Relaxed structures from a DFT study of Pb on Sn's site in free-standing monolayer 1T-SnS2

They can include metastable forms and reference structures, such as a clean host or a free molecule. Learned potentials proposed many of the starting structures, and made any amorphous part.

A slab (PbS72Sn35, charge -1, net moment 1 μB), relaxed in HSE06:
108
Lattice="21.9573 0 0 -10.9787 19.0156 0 0 0 19" pbc="T T F"
S 1.994 1.147 8.002
S 9.153 1.059 8.033
S 12.794 1.059 8.017
S 16.439 1.058 8.028
S 19.971 1.149 7.984
S 0.005 4.245 8.024
S 7.318 4.227 8.049
S 10.973 4.227 8.031
S 14.634 4.23 8.027
S 18.284 4.252 8.035
S -1.829 7.41 8.018
S 1.834 7.407 8.024
S 5.496 7.4 8.037
S 9.146 7.396 8.04
S 12.806 7.399 8.034
S 16.461 7.406 8.026
S -3.66 10.567 8.025
S 0 10.568 8.018
S 3.66 10.561 8.02
S 7.317 10.553 8.034
S 10.979 10.563 8.049
S 14.64 10.558 8.039
S -5.48 13.727 8.036
S -1.829 13.731 8.023
S 1.825 13.728 8.012
S 5.48 13.722 8.014
S 10.984 16.715 7.999
S -7.301 16.892 8.041
S -3.651 16.897 8.033
S -0.005 16.901 8.016
S 3.647 16.895 8.006
S 7.306 16.89 8.015
S 5.518 1.058 8.06
S 3.678 4.249 8.056
S 9.14 13.704 8.05
S 12.823 13.706 8.061
Pb 0.001 -0.001 9.503
Sn 3.669 -0.001 9.511
Sn 7.329 0 9.494
Sn 10.979 0 9.471
Sn 14.629 -0.001 9.463
Sn 18.29 0 9.481
Sn -1.833 3.176 9.487
Sn 1.833 3.176 9.502
Sn 5.486 3.168 9.513
Sn 9.148 3.169 9.49
Sn 12.809 3.169 9.475
Sn 16.471 3.168 9.482
Sn -3.664 6.347 9.474
Sn 0.001 6.336 9.47
Sn 3.664 6.347 9.489
Sn 7.318 6.338 9.495
Sn 10.978 6.338 9.484
Sn 14.638 6.338 9.479
Sn -5.489 9.508 9.481
Sn -1.828 9.507 9.469
Sn 1.83 9.507 9.469
Sn 5.489 9.507 9.48
Sn 9.149 9.508 9.493
Sn 12.808 9.508 9.493
Sn -7.314 12.669 9.497
Sn -3.659 12.677 9.478
Sn 0.001 12.677 9.466
Sn 3.66 12.677 9.462
Sn 7.314 12.669 9.482
Sn 10.978 12.681 9.511
Sn -9.144 15.839 9.51
Sn -5.491 15.847 9.487
Sn -1.829 15.845 9.473
Sn 1.831 15.845 9.457
Sn 5.491 15.847 9.457
Sn 9.143 15.84 9.495
S 10.983 2.113 10.928
S 14.623 2.118 10.924
S 18.271 2.126 10.945
S -1.847 5.317 10.922
S 1.842 5.319 10.933
S 9.156 5.284 10.939
S 12.806 5.282 10.928
S 16.454 5.29 10.93
S 10.978 8.443 10.94
S 14.639 8.446 10.935
S -3.662 8.461 10.926
S 0 8.46 10.919
S 3.662 8.466 10.931
S 7.319 8.452 10.94
S -5.477 11.608 10.937
S -1.825 11.62 10.922
S 1.83 11.623 10.916
S 5.478 11.613 10.926
S 9.142 11.603 10.948
S -7.296 14.758 10.945
S -3.647 14.785 10.93
S 0.005 14.789 10.916
S 3.653 14.788 10.909
S 7.291 14.761 10.923
S -5.449 17.955 10.944
S -1.811 17.956 10.93
S 1.821 17.956 10.914
S 5.449 17.955 10.912
S 3.68 2.128 10.971
S 7.339 2.12 10.951
S -0.005 2.305 11.003
S 5.503 5.295 10.952
S 12.81 11.6 10.953
S 10.974 14.765 10.967
S -8.985 17.864 11.016
S 8.978 17.866 10.998

A slab (PbS72Sn35, charge -2), relaxed in HSE06:
108
Lattice="21.9573 0 0 -10.9787 19.0156 0 0 0 19" pbc="T T F"
S 2.11 1.219 7.952
S 19.842 1.22 7.96
S -0.002 4.272 8.039
S 10.977 16.573 7.963
S -7.282 16.877 8.033
S 7.281 16.878 8.045
S 5.557 1.064 8.09
S 9.176 1.066 8.109
S 12.786 1.066 8.116
S 16.4 1.064 8.104
S 7.337 4.236 8.123
S 10.981 4.231 8.141
S 14.623 4.236 8.135
S 3.699 4.281 8.095
S 18.257 4.282 8.106
S -1.835 7.425 8.083
S 1.832 7.426 8.077
S 5.51 7.411 8.11
S 9.155 7.394 8.142
S 12.807 7.394 8.15
S 16.448 7.411 8.124
S 7.318 10.542 8.116
S 10.981 10.546 8.141
S 14.641 10.537 8.126
S -3.662 10.56 8.099
S -0.001 10.572 8.089
S 3.66 10.565 8.093
S -5.467 13.71 8.076
S -1.821 13.726 8.083
S 1.823 13.728 8.087
S 5.467 13.715 8.083
S 9.123 13.67 8.112
S 12.834 13.667 8.11
S -3.63 16.889 8.067
S 0.003 16.904 8.091
S 3.633 16.891 8.08
Pb -0.001 0.001 9.454
Sn 3.655 0.001 9.5
Sn 7.33 -0.001 9.537
Sn 18.302 0.001 9.513
Sn -1.829 3.165 9.512
Sn 1.829 3.164 9.506
Sn 0 6.326 9.516
Sn 3.664 6.347 9.544
Sn -1.828 9.505 9.54
Sn 1.829 9.505 9.536
Sn -3.661 12.679 9.534
Sn 0.001 12.677 9.537
Sn 3.662 12.679 9.537
Sn -9.152 15.848 9.512
Sn -1.832 15.846 9.528
Sn 1.833 15.846 9.535
Sn 9.153 15.848 9.519
Sn -5.499 15.852 9.505
Sn 5.5 15.852 9.519
Sn 10.979 -0.001 9.561
Sn 14.628 -0.001 9.551
Sn 5.48 3.163 9.556
Sn 9.146 3.168 9.581
Sn 12.812 3.167 9.588
Sn 16.477 3.163 9.569
Sn -3.664 6.347 9.556
Sn 7.317 6.336 9.583
Sn 10.979 6.338 9.599
Sn 14.641 6.336 9.595
Sn -5.488 9.508 9.572
Sn 5.489 9.508 9.556
Sn 9.149 9.511 9.59
Sn 12.808 9.51 9.6
Sn -7.313 12.668 9.555
Sn 7.313 12.668 9.556
Sn 10.979 12.687 9.579
S 3.683 2.124 10.992
S 7.332 2.119 11.013
S 10.977 2.109 11.028
S 14.623 2.12 11.025
S 18.277 2.125 11.004
S 0.002 2.39 11.031
S -1.847 5.318 10.97
S 1.851 5.317 10.964
S 5.503 5.289 11.017
S 9.15 5.282 11.038
S 12.804 5.282 11.045
S 16.455 5.289 11.029
S 10.976 8.445 11.048
S -3.659 8.467 11.009
S 0.002 8.454 10.983
S 3.662 8.466 10.998
S 7.314 8.451 11.028
S 14.642 8.451 11.042
S -5.473 11.614 11.006
S -1.828 11.623 10.988
S 1.829 11.621 10.988
S 5.475 11.608 11.003
S 9.147 11.601 11.031
S 12.81 11.605 11.035
S -7.293 14.758 10.966
S -3.656 14.79 10.973
S -0.001 14.79 10.984
S 3.655 14.788 10.982
S 7.296 14.755 10.974
S 10.98 14.767 11.01
S -8.906 17.823 11.028
S 8.91 17.822 11.036
S -5.447 17.958 10.954
S -1.817 17.952 10.994
S 1.814 17.952 11.001
S 5.448 17.957 10.969

A slab (PbS72Sn35, charge +2), relaxed in rev-vdW-DF2:
108
Lattice="22.0974 0 0 -11.0487 19.1369 0 0 0 19" pbc="T T F"
S 11.059 16.717 7.591
S 20.182 1.196 7.76
S 12.94 13.601 7.828
S 7.297 16.978 7.806
S 16.531 1.094 7.921
S 18.347 4.342 7.942
S 9.188 13.723 7.892
S 12.865 1.065 8.026
S 2.042 1.275 8.018
S 14.716 4.267 8.02
S 12.901 7.427 8.048
S 7.347 10.59 8.03
S 11.047 10.562 7.991
S 5.483 13.778 7.978
S 3.623 17.001 7.977
S 5.547 1.08 8.133
S 9.196 1.058 8.091
S 7.397 4.278 8.073
S 11.056 4.254 8.051
S 5.51 7.437 8.111
S 9.212 7.432 8.054
S 16.587 7.452 8.09
S -3.68 10.63 8.143
S -0.015 10.615 8.149
S 3.651 10.601 8.099
S 14.769 10.584 8.062
S -1.871 13.826 8.133
S 1.798 13.802 8.076
S -5.533 13.856 8.111
S -0.055 17.005 8.085
S 0.081 4.191 8.226
S 3.68 4.279 8.176
S -1.816 7.426 8.165
S 1.829 7.413 8.187
S -3.748 17.031 8.153
S -7.484 17.183 8.193
Pb 11.057 18.966 8.847
Sn 12.881 15.663 9.136
Sn 20.109 3.283 9.315
Sn 9.131 15.888 9.253
Sn 7.315 19.103 9.295
Sn 11.02 12.684 9.407
Sn 5.484 15.927 9.403
Sn 12.896 3.184 9.524
Sn 16.539 3.187 9.462
Sn 11.06 6.375 9.545
Sn 14.729 6.374 9.546
Sn 12.893 9.54 9.527
Sn 9.205 9.556 9.522
Sn 7.332 12.73 9.458
Sn 14.765 12.687 9.528
Sn 3.66 12.75 9.54
Sn 1.815 15.94 9.534
Sn 3.659 19.121 9.462
Sn 7.389 0.025 9.627
Sn 11.048 -0.001 9.555
Sn 9.251 3.197 9.562
Sn 5.628 3.265 9.588
Sn -3.7 6.411 9.591
Sn 7.396 6.412 9.574
Sn -1.841 9.578 9.647
Sn 1.835 9.575 9.639
Sn 5.521 9.573 9.571
Sn 16.578 9.552 9.604
Sn -3.686 12.763 9.622
Sn -0.013 12.76 9.615
Sn -1.861 15.949 9.616
Sn -5.547 15.961 9.648
Sn 3.748 0.191 9.695
Sn 0.006 6.392 9.7
Sn 3.714 6.414 9.661
Sn 1.96 3.235 9.768
S 9.233 18.069 10.634
S 18.51 2.068 10.849
S 11.078 15 10.759
S -7.514 14.903 10.935
S 7.393 14.914 10.861
S 5.566 18.068 10.872
S 11.094 2.124 11.038
S 14.781 2.095 10.974
S -1.859 5.197 11.046
S 9.238 5.326 11.045
S 12.908 5.301 11.025
S 16.584 5.264 11.011
S 7.395 8.545 11.049
S 11.055 8.517 11.018
S 5.539 11.724 11.015
S 9.22 11.746 10.958
S 12.851 11.724 10.96
S 3.708 14.904 10.979
S 1.863 18.073 11.006
S 7.436 2.158 11.08
S 5.594 5.366 11.1
S -3.69 8.487 11.114
S 3.701 8.535 11.117
S 14.717 8.494 11.051
S -5.551 11.698 11.085
S -1.854 11.709 11.118
S 1.849 11.716 11.088
S -3.72 14.895 11.115
S 0.001 14.898 11.076
S -5.593 18.093 11.136
S -1.843 18.08 11.09
S 3.911 2.261 11.179
S 1.854 5.339 11.2
S -0.01 8.515 11.154
S -9.629 19.027 11.182
S 0.555 1.758 11.409

A slab (PbS72Sn35, charge +1, net moment 1 μB), relaxed in rev-vdW-DF2:
108
Lattice="22.0974 0 0 -11.0487 19.1369 0 0 0 19" pbc="T T F"
S 19.973 1.233 7.688
S 11.054 16.676 7.684
S 7.274 16.958 7.871
S 16.47 1.089 8.001
S 2.23 1.292 8.027
S 18.267 4.401 7.96
S 12.945 13.614 7.958
S 9.178 13.718 8
S 12.846 1.067 8.143
S 14.684 4.277 8.119
S 7.347 10.591 8.143
S 11.046 10.577 8.118
S 5.47 13.767 8.074
S 3.608 16.991 8.074
S 5.589 1.069 8.244
S 9.211 1.06 8.212
S 0.089 4.138 8.248
S 3.722 4.309 8.244
S 7.414 4.281 8.189
S 11.051 4.259 8.176
S -1.822 7.43 8.213
S 5.524 7.448 8.212
S 9.214 7.441 8.176
S 12.889 7.441 8.167
S 16.559 7.479 8.179
S -3.686 10.629 8.235
S -0.014 10.613 8.231
S 3.651 10.593 8.195
S 14.757 10.599 8.178
S -5.525 13.843 8.211
S -1.865 13.819 8.231
S 1.795 13.794 8.175
S -0.051 17.003 8.195
S -7.425 17.147 8.248
S 1.834 7.405 8.252
S -3.721 17.023 8.252
Pb 11.024 19.117 8.891
Sn 20.049 3.265 9.225
Sn 12.853 15.726 9.221
Sn 9.158 15.925 9.326
Sn 7.322 19.105 9.327
Sn 16.523 3.184 9.532
Sn 11.018 12.715 9.532
Sn 5.494 15.93 9.488
Sn 12.891 3.185 9.643
Sn 14.722 6.381 9.65
Sn 18.388 6.411 9.643
Sn 9.204 9.571 9.644
Sn 12.888 9.558 9.649
Sn 3.661 12.746 9.636
Sn 7.338 12.744 9.56
Sn 14.748 12.716 9.642
Sn 1.819 15.935 9.636
Sn 3.656 19.12 9.56
Sn 7.393 0.02 9.741
Sn 9.252 3.196 9.688
Sn 5.634 3.254 9.686
Sn 0.002 6.351 9.728
Sn 3.715 6.395 9.741
Sn 7.395 6.415 9.688
Sn 11.057 6.383 9.669
Sn -1.841 9.563 9.717
Sn 1.83 9.556 9.717
Sn 5.522 9.571 9.674
Sn 16.568 9.564 9.704
Sn -3.688 12.761 9.716
Sn -0.013 12.751 9.707
Sn -1.86 15.944 9.717
Sn -5.55 15.962 9.727
Sn 0 19.134 9.674
Sn 3.738 0.151 9.781
Sn 1.999 3.169 9.782
S 9.196 18.068 10.713
S 18.517 2.094 10.869
S 7.395 14.923 10.941
S 11.073 14.989 10.867
S 5.572 18.079 10.941
S -1.872 5.157 11.032
S -7.518 14.934 11.03
S 14.782 2.106 11.074
S 12.909 5.309 11.14
S 16.582 5.264 11.085
S 11.053 8.524 11.14
S 5.532 11.719 11.113
S 9.215 11.748 11.074
S 12.851 11.727 11.083
S 3.71 14.9 11.073
S 1.866 18.068 11.113
S 11.098 2.126 11.162
S 7.446 2.162 11.198
S 1.83 5.28 11.228
S 9.237 5.333 11.166
S 5.596 5.368 11.198
S -3.688 8.476 11.186
S -0.015 8.476 11.208
S 3.687 8.515 11.201
S 7.39 8.548 11.162
S 14.719 8.497 11.16
S -5.552 11.703 11.185
S -1.853 11.689 11.203
S 1.845 11.697 11.175
S -3.718 14.886 11.207
S 0.003 14.887 11.175
S -5.568 18.082 11.227
S -1.834 18.072 11.201
S 0.582 1.563 11.316
S 3.925 2.267 11.254
S -9.422 18.871 11.307

A slab (PbS72Sn35), relaxed in rev-vdW-DF2:
108
Lattice="22.0974 0 0 -11.0487 19.1369 0 0 0 19" pbc="T T F"
S 1.923 1.108 7.993
S 5.541 1.067 8.034
S 9.209 1.063 8.026
S 12.881 1.063 8.016
S 16.555 1.067 8.012
S 20.182 1.108 7.979
S 0.004 4.262 8.018
S 3.697 4.267 8.031
S 7.366 4.253 8.03
S 11.045 4.252 8.019
S 14.727 4.255 8.016
S 18.404 4.269 8.017
S -1.841 7.449 8.024
S 1.845 7.448 8.028
S 5.526 7.446 8.028
S 9.204 7.441 8.021
S 12.889 7.443 8.018
S 16.571 7.449 8.021
S -3.68 10.633 8.028
S 0 10.633 8.03
S 3.68 10.63 8.027
S 7.361 10.625 8.022
S 11.049 10.628 8.023
S 14.735 10.629 8.024
S -5.52 13.818 8.028
S -1.84 13.82 8.029
S 1.838 13.818 8.024
S 5.519 13.814 8.018
S 9.201 13.801 8.02
S 12.898 13.805 8.027
S 11.051 16.921 7.987
S -7.358 17.009 8.027
S -3.679 17.01 8.029
S -0.003 17.008 8.023
S 3.675 17.008 8.014
S 7.359 17.005 8.008
Pb -0.001 0 9.493
Sn 3.705 0 9.517
Sn 7.376 0 9.516
Sn 11.048 0 9.507
Sn 14.721 0 9.497
Sn 18.392 -0.001 9.492
Sn -1.852 3.208 9.497
Sn 1.853 3.209 9.509
Sn 5.529 3.193 9.522
Sn 9.209 3.19 9.51
Sn 12.888 3.19 9.501
Sn 16.568 3.192 9.501
Sn -3.688 6.387 9.506
Sn 0 6.385 9.507
Sn 3.688 6.388 9.516
Sn 7.367 6.38 9.511
Sn 11.048 6.379 9.501
Sn 14.729 6.38 9.502
Sn -5.524 9.568 9.51
Sn -1.841 9.571 9.514
Sn 1.841 9.571 9.515
Sn 5.524 9.568 9.511
Sn 9.207 9.566 9.506
Sn 12.89 9.566 9.506
Sn -7.361 12.749 9.512
Sn 7.36 12.749 9.505
Sn -3.681 12.757 9.514
Sn 0 12.758 9.514
Sn 3.681 12.757 9.508
Sn 11.048 12.752 9.511
Sn -9.197 15.929 9.51
Sn -5.52 15.944 9.512
Sn -1.84 15.946 9.512
Sn 1.839 15.946 9.505
Sn 5.519 15.944 9.495
Sn 9.197 15.927 9.498
S 3.687 2.131 11.003
S 7.373 2.128 11.001
S 11.051 2.127 10.99
S 14.727 2.127 10.984
S 18.408 2.127 10.983
S -0.004 2.209 11.014
S -1.849 5.327 10.988
S 1.846 5.33 10.996
S 5.53 5.322 11.001
S 9.211 5.318 10.992
S 12.888 5.316 10.985
S 16.568 5.317 10.987
S -3.686 8.507 10.995
S 0 8.506 10.997
S 3.686 8.511 11
S 7.368 8.505 10.994
S 11.048 8.501 10.988
S 14.729 8.502 10.991
S -5.522 11.689 10.998
S -1.84 11.695 10.999
S 1.843 11.697 10.997
S 5.522 11.693 10.993
S 9.204 11.689 10.992
S 12.89 11.688 10.994
S -7.358 14.871 10.996
S -3.68 14.883 10.998
S 0.003 14.885 10.995
S 3.682 14.885 10.987
S 7.354 14.873 10.984
S 11.044 14.877 10.993
S -9.14 18.032 11.021
S 9.131 18.032 11.008
S -5.508 18.071 11
S -1.833 18.074 10.997
S 1.84 18.074 10.988
S 5.509 18.072 10.979

A slab (PbS72Sn35, charge -1, net moment 1 μB), relaxed in rev-vdW-DF2:
108
Lattice="22.0974 0 0 -11.0487 19.1369 0 0 0 19" pbc="T T F"
S 5.554 1.068 8.029
S 9.219 1.069 8.026
S 12.878 1.069 8.025
S 16.544 1.068 8.027
S 1.997 1.152 7.961
S 20.1 1.153 7.961
S 0 4.27 8.002
S 3.702 4.276 8.029
S 7.372 4.256 8.038
S 11.048 4.254 8.04
S 14.725 4.256 8.037
S 18.395 4.275 8.028
S 5.536 7.449 8.027
S 9.208 7.441 8.041
S 12.889 7.441 8.041
S 16.561 7.449 8.027
S -1.843 7.454 8.007
S 1.843 7.454 8.007
S -3.685 10.629 8.01
S 0 10.633 8.004
S 3.686 10.629 8.01
S 7.366 10.617 8.027
S 11.049 10.624 8.039
S 14.732 10.617 8.027
S -5.515 13.813 8.007
S -1.84 13.819 8.004
S 1.84 13.819 8.003
S 5.515 13.813 8.006
S 9.198 13.792 8.029
S 12.9 13.792 8.03
S 11.049 16.831 7.961
S -7.35 17.001 8.003
S -3.672 17.005 8.006
S 0 17.013 8.008
S 3.672 17.005 8.005
S 7.351 17.001 8.001
Pb 0 -0.002 9.497
Sn 3.691 0 9.502
Sn 7.373 -0.001 9.505
Sn 11.049 -0.001 9.505
Sn 14.724 0 9.503
Sn 18.407 0 9.501
Sn -1.846 3.195 9.502
Sn 1.845 3.196 9.501
Sn 5.522 3.188 9.522
Sn 9.206 3.189 9.523
Sn 12.891 3.189 9.523
Sn 16.575 3.188 9.52
Sn -3.686 6.385 9.505
Sn 0 6.376 9.487
Sn 3.686 6.385 9.505
Sn 7.365 6.378 9.524
Sn 11.049 6.378 9.528
Sn 14.732 6.378 9.523
Sn -5.524 9.568 9.507
Sn -1.841 9.567 9.489
Sn 1.841 9.567 9.489
Sn 5.524 9.568 9.506
Sn 9.208 9.569 9.524
Sn 12.89 9.569 9.524
Sn -7.362 12.751 9.506
Sn -3.684 12.758 9.489
Sn 0 12.758 9.486
Sn 3.683 12.758 9.488
Sn 7.362 12.751 9.505
Sn 11.048 12.76 9.523
Sn -9.203 15.939 9.502
Sn -5.527 15.949 9.487
Sn -1.842 15.947 9.488
Sn 1.842 15.947 9.487
Sn 5.527 15.948 9.485
Sn 9.203 15.94 9.501
S 3.696 2.134 11.003
S 7.376 2.13 11.004
S 11.049 2.122 11.002
S 14.721 2.13 11.002
S 18.4 2.134 11.002
S 0 2.302 11.039
S -1.851 5.341 10.978
S 1.851 5.341 10.979
S 5.533 5.322 11.004
S 9.209 5.316 11.009
S 12.889 5.316 11.009
S 16.564 5.321 11.003
S -3.683 8.517 10.985
S 0 8.511 10.973
S 3.683 8.518 10.986
S 7.363 8.506 11.003
S 11.049 8.503 11.01
S 14.734 8.506 11.003
S -5.513 11.688 10.986
S -1.84 11.695 10.973
S 1.841 11.695 10.972
S 5.513 11.688 10.985
S 9.206 11.683 11.004
S 12.891 11.683 11.004
S -7.348 14.863 10.979
S -3.677 14.881 10.973
S 0 14.883 10.971
S 3.678 14.881 10.972
S 7.348 14.863 10.978
S 11.048 14.868 11.003
S -9.055 17.986 11.039
S 9.055 17.985 11.039
S -5.497 18.068 10.979
S -1.83 18.067 10.985
S 1.831 18.067 10.983
S 5.497 18.068 10.977

A slab (PbS72Sn35, charge -2), relaxed in rev-vdW-DF2:
108
Lattice="22.0974 0 0 -11.0487 19.1369 0 0 0 19" pbc="T T F"
S 2.078 1.199 7.942
S 20.024 1.198 7.933
S 11.05 16.741 7.935
S 5.563 1.068 8.041
S 9.223 1.071 8.026
S 12.868 1.071 8.019
S 16.534 1.068 8.026
S 0.002 4.278 7.994
S 3.707 4.284 8.041
S 7.371 4.256 8.045
S 11.046 4.252 8.041
S 14.723 4.257 8.035
S 18.392 4.284 8.03
S 9.205 7.441 8.042
S 12.889 7.442 8.039
S -1.839 7.462 7.996
S 1.839 7.461 7.999
S 5.54 7.452 8.027
S 16.556 7.454 8.021
S -3.686 10.63 7.999
S -0.001 10.633 7.991
S 3.685 10.628 7.998
S 7.363 10.61 8.022
S 11.048 10.623 8.038
S 14.733 10.611 8.023
S -5.506 13.813 7.997
S -1.841 13.819 7.991
S 1.837 13.818 7.987
S 5.505 13.811 7.989
S 9.192 13.785 8.029
S 12.906 13.786 8.033
S -7.343 16.999 7.996
S -3.668 16.999 7.999
S -0.003 17.014 7.997
S 3.665 16.998 7.988
S 7.343 16.997 7.985
Pb -0.001 0 9.494
Sn 3.677 0 9.509
Sn 7.372 -0.001 9.507
Sn 11.048 0 9.498
Sn 14.724 0 9.493
Sn 18.419 0 9.495
Sn -1.839 3.184 9.501
Sn 1.838 3.185 9.508
Sn 5.514 3.184 9.535
Sn 9.203 3.187 9.527
Sn 12.893 3.188 9.52
Sn 16.582 3.183 9.521
Sn -3.687 6.384 9.499
Sn -0.001 6.367 9.479
Sn 3.685 6.384 9.508
Sn 7.362 6.376 9.528
Sn 11.048 6.379 9.526
Sn 14.734 6.376 9.521
Sn -5.525 9.568 9.499
Sn -1.842 9.564 9.476
Sn 1.84 9.565 9.477
Sn 5.524 9.568 9.5
Sn 9.207 9.572 9.523
Sn 12.889 9.572 9.522
Sn -7.364 12.752 9.502
Sn -3.687 12.759 9.477
Sn -0.001 12.757 9.47
Sn 3.685 12.76 9.471
Sn 7.362 12.752 9.497
Sn 11.048 12.769 9.524
Sn -1.846 15.948 9.477
Sn 1.844 15.948 9.47
Sn -9.211 15.952 9.503
Sn -5.535 15.952 9.48
Sn 5.533 15.952 9.469
Sn 9.209 15.952 9.497
S 3.705 2.139 11.02
S 7.384 2.138 11.012
S 11.05 2.122 11
S 14.714 2.137 11
S 18.39 2.138 11.007
S 5.544 5.326 11.013
S 9.211 5.318 11.01
S 12.887 5.317 11.005
S 16.552 5.323 11.003
S -1.859 5.351 10.97
S 1.854 5.352 10.976
S -3.686 8.525 10.976
S -0.001 8.514 10.962
S 3.685 8.528 10.98
S 7.363 8.508 11.002
S 11.048 8.502 11.007
S 14.733 8.506 10.999
S -5.509 11.681 10.978
S -1.842 11.694 10.958
S 1.841 11.696 10.956
S 5.507 11.684 10.974
S 9.208 11.674 11.004
S 12.886 11.673 11.005
S -7.344 14.852 10.972
S -3.675 14.879 10.963
S 0.001 14.884 10.956
S 3.675 14.88 10.954
S 7.34 14.854 10.964
S 11.046 14.857 11.01
S -5.486 18.067 10.976
S -1.821 18.064 10.979
S 1.823 18.064 10.972
S 5.483 18.068 10.962
S -0.003 2.387 11.065
S -8.984 17.941 11.067
S 8.976 17.942 11.059
